Relaxed point defects in Fe2CoSi (F-43m)

Each is one defect in a periodic cell, named by the atoms that it adds and removes. Nearby atoms may have rearranged, and its site needn't be the most stable one. Unless it was free, the lattice is the bulk crystal's, which may come from another functional.

One Fe vacancy (Co16Fe31Si16, net moment 75.6 μB), relaxed in PBEsol:
63
Lattice="-5.533 5.533 -5.533 5.533 5.533 -5.533 5.533 -5.533 -5.533" pbc="T T T"
Si 4.15 4.15 -12.45
Fe 2.757 2.757 -11.07
Co 5.533 2.766 -11.066
Co 2.766 5.533 -11.066
Fe 1.315 1.315 -9.751
Si 4.149 1.383 -9.683
Fe 6.914 1.391 -9.675
Si 1.383 4.149 -9.683
Fe 4.142 4.142 -9.685
Fe 1.391 6.914 -9.675
Co 0 0 -8.281
Fe 2.757 -0.004 -8.309
Co 5.533 0 -8.299
Fe 8.309 0.004 -8.309
Co 2.747 2.747 -8.319
Fe -0.004 2.757 -8.309
Fe 5.529 2.776 -8.29
Co 0 5.533 -8.299
Fe 2.776 5.529 -8.29
Fe 0.004 8.309 -8.309
Fe 1.391 -1.391 -6.914
Si 4.15 -1.384 -6.916
Fe 6.924 -1.381 -6.924
Fe -1.391 1.391 -6.914
Si 1.383 1.383 -6.917
Fe 4.142 1.381 -6.924
Si 6.916 1.384 -6.916
Si -1.384 4.15 -6.916
Fe 1.381 4.142 -6.924
Si 4.171 4.171 -6.895
Fe -1.381 6.924 -6.924
Si 1.384 6.916 -6.916
Fe 2.776 -2.776 -5.529
Co 5.533 -2.748 -5.533
Fe 0 0 -5.533
Co 2.766 0 -5.533
Fe 5.533 0 -5.533
Co 5.533 2.748 -5.533
Fe -2.776 2.776 -5.529
Co 0 2.766 -5.533
Fe 2.776 2.776 -5.537
Co -2.748 5.533 -5.533
Fe 0 5.533 -5.533
Co 2.748 5.533 -5.533
Si 4.171 -4.171 -4.171
Fe 1.391 1.391 -4.152
Si -4.171 4.171 -4.171
Fe 4.218 4.218 -4.218
Si 1.383 -1.383 -4.149
Fe 4.142 -1.381 -4.142
Si -1.383 1.383 -4.149
Si 4.15 1.384 -4.15
Fe -1.381 4.142 -4.142
Si 1.384 4.15 -4.15
Co 0 0 -2.785
Fe 2.757 0.004 -2.757
Fe 0.004 2.757 -2.757
Co 2.786 2.786 -2.786
Co 2.747 -2.747 -2.747
Co -2.747 2.747 -2.747
Si 1.362 1.362 -1.362
Fe 1.315 -1.315 -1.315
Fe -1.315 1.315 -1.315

One Co vacancy (Co15Fe32Si16, net moment 74.7 μB), relaxed in PBEsol:
63
Lattice="-5.533 5.533 -5.533 5.533 5.533 -5.533 5.533 -5.533 -5.533" pbc="T T T"
Fe 4.161 4.161 -15.214
Si 6.914 1.383 -12.447
Fe 6.905 4.148 -12.438
Si 4.152 4.152 -12.449
Si 1.383 6.914 -12.447
Fe 4.148 6.905 -12.438
Fe 0.016 0.016 -11.05
Co 2.769 0.011 -11.055
Co 0.011 2.769 -11.055
Fe 2.766 2.766 -11.095
Co 5.522 2.764 -11.055
Co 2.764 5.522 -11.055
Fe 5.517 5.517 -11.05
Si 6.914 -1.381 -9.682
Fe 6.918 1.372 -9.694
Si 9.682 1.381 -9.685
Si -1.381 6.914 -9.682
Fe 1.372 6.918 -9.694
Si 1.381 9.682 -9.685
Si 4.113 1.42 -9.646
Fe 1.462 1.462 -9.604
Si 1.42 4.113 -9.646
Fe 4.071 4.071 -9.604
Co 0.011 0.011 -8.297
Fe 2.766 -0.029 -8.299
Co 5.522 0.011 -8.302
Fe 8.299 0 -8.299
Fe -0.029 2.766 -8.299
Fe 5.562 2.766 -8.299
Co 0.011 5.522 -8.302
Co 5.522 5.522 -8.297
Fe 2.766 5.562 -8.299
Fe 0 8.299 -8.299
Si 1.42 1.42 -6.953
Fe 4.071 1.462 -6.995
Fe 1.462 4.071 -6.995
Si 4.113 4.113 -6.953
Fe 4.161 -4.148 -6.905
Si 4.152 -1.383 -6.914
Fe 6.905 -1.372 -6.918
Fe -4.148 4.161 -6.905
Si -1.383 4.152 -6.914
Fe -1.372 6.905 -6.918
Fe 2.766 -2.766 -5.533
Co 2.764 0.011 -5.544
Fe 5.517 0.016 -5.549
Fe -2.766 2.766 -5.533
Co 0.011 2.764 -5.544
Fe 2.766 2.766 -5.504
Co 5.522 2.769 -5.544
Fe 0.016 5.517 -5.549
Co 2.769 5.522 -5.544
Si 1.383 -1.381 -4.152
Fe 4.148 -1.372 -4.161
Si -1.381 1.383 -4.152
Fe -1.372 4.148 -4.161
Fe 1.372 1.372 -4.148
Co 2.766 -2.766 -2.766
Fe 2.766 0 -2.766
Co -2.766 2.766 -2.766
Fe 0 2.766 -2.766
Co 2.766 2.766 -2.766
Si 1.381 1.381 -1.383

One Si vacancy (Co16Fe32Si15, net moment 78.7 μB), relaxed in PBEsol:
63
Lattice="-5.533 5.533 -5.533 5.533 5.533 -5.533 5.533 -5.533 -5.533" pbc="T T T"
Co 2.768 2.768 -13.811
Co 5.515 5.516 -13.848
Fe 6.909 4.147 -12.456
Fe 4.147 6.909 -12.456
Si 1.386 1.386 -12.448
Si 6.911 1.387 -12.448
Si 4.151 4.152 -12.447
Si 1.387 6.911 -12.448
Co 8.283 0.037 -11.05
Fe 2.767 2.767 -11.068
Co 5.531 2.769 -11.066
Co 2.769 5.531 -11.066
Co 0.037 8.284 -11.05
Si 1.387 -1.384 -9.678
Fe 4.147 -1.377 -9.675
Si -1.384 1.387 -9.678
Fe 1.376 1.376 -9.685
Si 4.149 1.378 -9.687
Fe 6.909 1.385 -9.675
Fe -1.377 4.147 -9.675
Si 1.378 4.149 -9.687
Fe 4.16 4.16 -9.661
Fe 1.385 6.909 -9.675
Co 2.769 -2.766 -8.297
Fe 2.762 0.004 -8.29
Co 5.515 0.016 -8.282
Fe 8.295 -0.009 -8.303
Co -2.766 2.769 -8.297
Fe 0.004 2.763 -8.29
Co 2.75 2.751 -8.337
Fe 5.526 2.761 -8.293
Co 0.016 5.516 -8.282
Fe 2.761 5.526 -8.293
Fe -0.01 8.296 -8.303
Si 4.151 -1.385 -6.918
Fe 6.909 -1.377 -6.913
Si 1.408 1.409 -6.895
Fe 4.085 1.459 -6.852
Fe 1.459 4.085 -6.852
Fe 4.128 4.129 -6.895
Si -1.385 4.152 -6.918
Fe 6.894 4.16 -6.926
Fe -1.377 6.909 -6.913
Fe 4.16 6.895 -6.926
Fe 2.767 -2.764 -5.534
Co 5.531 -2.766 -5.536
Fe 0.012 0.012 -5.539
Co 2.768 -0.021 -5.535
Fe 5.523 0.004 -5.529
Fe -2.765 2.767 -5.534
Co -0.021 2.768 -5.535
Co -2.766 5.531 -5.536
Fe 0.004 5.524 -5.529
Fe 5.526 5.526 -5.528
Si 1.386 -1.385 -4.152
Si -1.385 1.386 -4.152
Si 4.129 1.409 -4.175
Fe 1.461 1.461 -4.227
Si 1.408 4.129 -4.175
Fe 4.085 4.085 -4.225
Co 0.046 0.046 -2.812
Fe 2.772 0.012 -2.779
Fe 0.012 2.772 -2.779
